Relaxed structures: Fm-3m NaF(100) on F-43m BN(100)

5 cells of NaF(100) on 8 of BN(100), with [031] along [001]; the film is strained by +0.5% and +0.5% in the plane and +0.1% along its normal. The learned potential PET-MAD placed the film on the substrate, for up to three pairs of terminations. DFT then relaxed up to 6 Å on each side of the interface, with the rest of the substrate held and the rest of the film rigid, and the same atoms of each slab alone.

The interface (64 B, 40 F, 64 N and 40 Na atoms), relaxed in r2SCAN+rVV10:
208
Lattice="5.1061 5.1061 0 -5.1061 5.1061 0 0 0 46.08" pbc="T T F"
B -0.003 0.002 7.124
B -2.556 2.555 7.124
B 2.55 2.555 7.124
B -0.002 5.108 7.124
N -0.001 1.27 7.508
N -2.554 3.823 7.508
N -0.001 3.839 7.505
N 2.552 3.823 7.508
N -2.554 6.392 7.505
N -0.001 6.376 7.508
N 2.552 6.392 7.505
N -0.001 8.945 7.505
B -1.276 1.277 8.413
B 1.276 1.277 8.412
B -3.829 3.83 8.413
B -1.277 3.83 8.412
B 1.278 3.831 8.413
B 3.829 3.83 8.412
B -1.276 6.383 8.413
B 1.276 6.383 8.412
N -1.264 2.553 9.32
N 1.264 2.553 9.319
N -3.817 5.106 9.32
N -1.289 5.106 9.319
N 1.289 5.106 9.32
N 3.817 5.106 9.319
N -1.264 7.659 9.32
N 1.264 7.659 9.319
B 0 0 10.226
B -2.553 2.553 10.226
B 0.001 2.554 10.227
B 2.553 2.553 10.226
B -2.552 5.107 10.227
B 0 5.106 10.226
B 2.554 5.107 10.227
B 0.001 7.66 10.227
N 0 1.276 11.116
N -2.553 3.83 11.116
N 0 3.83 11.116
N 2.553 3.83 11.116
N -2.553 6.383 11.116
N 0 6.383 11.116
N 2.553 6.383 11.116
N 0 8.936 11.116
B -1.276 1.276 12.019
B 1.276 1.276 12.019
B -3.83 3.83 12.019
B -1.277 3.83 12.019
B 1.277 3.83 12.019
B 3.83 3.83 12.019
B -1.276 6.383 12.019
B 1.276 6.383 12.019
N -1.277 2.553 12.922
N 1.277 2.553 12.922
N -3.83 5.106 12.922
N -1.277 5.106 12.922
N 1.277 5.106 12.922
N 3.83 5.106 12.922
N -1.276 7.659 12.922
N 1.276 7.659 12.922
B 0 0 13.824
B -2.553 2.553 13.824
B 0 2.553 13.824
B 2.553 2.553 13.824
B -2.553 5.106 13.824
B 0 5.106 13.824
B 2.553 5.106 13.824
B 0 7.659 13.824
N 0 1.276 14.727
N -2.553 3.83 14.727
N 0 3.83 14.727
N 2.553 3.83 14.727
N -2.553 6.383 14.727
N 0 6.383 14.727
N 2.553 6.383 14.727
N 0 8.936 14.727
B -1.276 1.276 15.629
B 1.276 1.276 15.629
B -3.83 3.83 15.629
B -1.277 3.83 15.629
B 1.277 3.83 15.629
B 3.83 3.83 15.629
B -1.276 6.383 15.629
B 1.276 6.383 15.629
N -1.277 2.553 16.532
N 1.277 2.553 16.532
N -3.83 5.106 16.532
N -1.277 5.106 16.532
N 1.277 5.106 16.532
N 3.83 5.106 16.532
N -1.276 7.659 16.532
N 1.276 7.659 16.532
B 0 0.006 17.433
B -2.552 2.563 17.43
B 0 2.555 17.437
B -2.553 5.104 17.437
B -0.001 5.096 17.43
B 2.553 5.103 17.431
B -2.553 7.652 17.432
B 0 7.662 17.431
N 0.003 1.265 18.337
N -2.548 3.821 18.331
N -0.002 3.837 18.331
N 2.551 3.81 18.338
N -2.553 6.393 18.335
N 0 6.367 18.329
N 2.556 6.398 18.328
N 0.005 8.955 18.339
B -1.269 1.323 19.242
B 3.831 3.83 19.228
B -1.282 6.336 19.241
B 1.278 6.382 19.218
B -1.275 3.83 19.271
B 1.243 3.782 19.25
B -3.794 3.878 19.251
B -3.827 6.381 19.268
N 1.284 5.107 20.133
N 1.274 7.659 20.134
N -1.257 2.563 20.155
N 1.224 2.556 20.166
N -3.772 5.102 20.17
N -1.29 5.096 20.155
N 3.841 5.109 20.166
N -1.284 7.657 20.165
B 2.554 5.118 20.452
B 0.003 7.65 20.453
B -0.026 2.402 20.768
B -2.52 5.261 20.767
F -0.048 1.943 22.193
F -2.491 5.72 22.192
Na 2.049 2.976 22.36
Na -4.554 4.681 22.384
Na -1.25 3.843 22.754
Na 2.739 5.913 22.994
Na -0.111 6.86 23
F 0.768 4.804 23.128
F 1.851 7.97 23.13
F -1.251 8.927 23.136
F -1.246 3.837 25.217
Na -0.2 1.818 25.324
F 1.827 2.752 25.289
Na 0.832 4.805 25.292
F -4.322 4.916 25.279
Na -2.293 5.854 25.325
F 2.877 5.923 25.269
F -0.26 6.85 25.272
Na 1.785 7.968 25.293
Na -1.248 8.938 25.294
F -0.227 1.804 27.583
Na 1.828 2.806 27.575
Na -1.245 3.834 27.561
F 0.803 4.848 27.569
Na -4.32 4.862 27.572
F -2.265 5.864 27.583
Na 2.839 5.884 27.563
Na -0.224 6.89 27.563
F 1.813 7.927 27.568
F -1.245 8.94 27.575
Na -0.224 1.792 29.857
F 1.818 2.813 29.857
F -1.246 3.834 29.857
F -4.309 4.855 29.857
Na 0.797 4.855 29.857
Na -2.267 5.877 29.857
F 2.839 5.877 29.857
F -0.224 6.898 29.857
Na 1.818 7.919 29.857
Na -1.246 8.94 29.857
F -0.224 1.792 32.133
Na 1.818 2.813 32.133
Na -1.246 3.834 32.133
Na -4.309 4.855 32.133
F 0.797 4.855 32.133
F -2.267 5.877 32.133
Na 2.839 5.877 32.133
Na -0.224 6.898 32.133
F 1.818 7.919 32.133
F -1.246 8.94 32.133
Na -0.224 1.792 34.408
F 1.818 2.813 34.408
F -1.246 3.834 34.408
F -4.309 4.855 34.408
Na 0.797 4.855 34.408
Na -2.267 5.877 34.408
F 2.839 5.877 34.408
F -0.224 6.898 34.408
Na 1.818 7.919 34.408
Na -1.246 8.94 34.408
F -0.218 1.795 36.693
Na 1.824 2.816 36.699
Na -1.24 3.837 36.699
Na -4.304 4.859 36.699
F 0.803 4.859 36.693
F -2.261 5.88 36.693
Na 2.845 5.88 36.699
Na -0.219 6.901 36.699
F 1.824 7.923 36.693
F -1.239 8.944 36.693
Na -0.225 1.79 38.971
F 1.818 2.811 39.005
F -1.245 3.833 39.005
F -4.309 4.854 39.005
Na 0.796 4.853 38.971
Na -2.267 5.874 38.971
F 2.84 5.875 39.005
F -0.224 6.896 39.005
Na 1.817 7.917 38.971
Na -1.246 8.938 38.971

The strained slab of Fm-3m NaF(100) alone (40 F and 40 Na atoms), relaxed in r2SCAN+rVV10:
80
Lattice="5.1061 5.1061 0 -5.1061 5.1061 0 0 0 30.24" pbc="T T F"
F -0.219 1.786 7.119
Na 1.823 2.808 7.136
Na -1.24 3.828 7.135
Na -4.303 4.85 7.135
F 0.802 4.85 7.119
F -2.261 5.871 7.12
Na 2.845 5.871 7.135
Na -0.219 6.892 7.136
F 1.823 7.913 7.12
F -1.241 8.934 7.119
Na -0.22 1.787 9.412
F 1.823 2.809 9.417
F -1.24 3.83 9.417
F -4.305 4.851 9.416
Na 0.801 4.851 9.413
Na -2.262 5.871 9.415
F 2.845 5.872 9.416
F -0.219 6.894 9.417
Na 1.823 7.914 9.412
Na -1.242 8.934 9.413
F -0.218 1.789 11.703
Na 1.824 2.81 11.704
Na -1.239 3.831 11.704
Na -4.304 4.854 11.703
F 0.803 4.853 11.703
F -2.26 5.874 11.702
Na 2.845 5.873 11.703
Na -0.218 6.896 11.703
F 1.825 7.916 11.703
F -1.239 8.937 11.703
Na -0.217 1.791 13.989
F 1.826 2.812 13.989
F -1.238 3.833 13.989
F -4.302 4.854 13.989
Na 0.805 4.854 13.989
Na -2.259 5.875 13.989
F 2.847 5.875 13.989
F -0.217 6.897 13.989
Na 1.826 7.918 13.989
Na -1.238 8.939 13.989
F -0.217 1.791 16.265
Na 1.826 2.812 16.265
Na -1.238 3.833 16.265
Na -4.302 4.854 16.265
F 0.805 4.854 16.265
F -2.259 5.875 16.265
Na 2.847 5.875 16.265
Na -0.217 6.897 16.265
F 1.826 7.918 16.265
F -1.238 8.939 16.265
Na -0.217 1.791 18.54
F 1.826 2.812 18.54
F -1.238 3.833 18.54
F -4.302 4.854 18.54
Na 0.805 4.854 18.54
Na -2.259 5.875 18.54
F 2.847 5.875 18.54
F -0.217 6.897 18.54
Na 1.826 7.918 18.54
Na -1.238 8.939 18.54
F -0.211 1.794 20.825
Na 1.831 2.815 20.831
Na -1.232 3.836 20.831
Na -4.296 4.858 20.831
F 0.811 4.858 20.825
F -2.253 5.879 20.825
Na 2.852 5.879 20.831
Na -0.211 6.9 20.831
F 1.832 7.921 20.825
F -1.232 8.943 20.825
Na -0.217 1.788 23.103
F 1.826 2.81 23.137
F -1.238 3.831 23.137
F -4.301 4.853 23.137
Na 0.804 4.852 23.103
Na -2.26 5.873 23.103
F 2.847 5.874 23.137
F -0.217 6.895 23.137
Na 1.825 7.916 23.103
Na -1.239 8.937 23.103
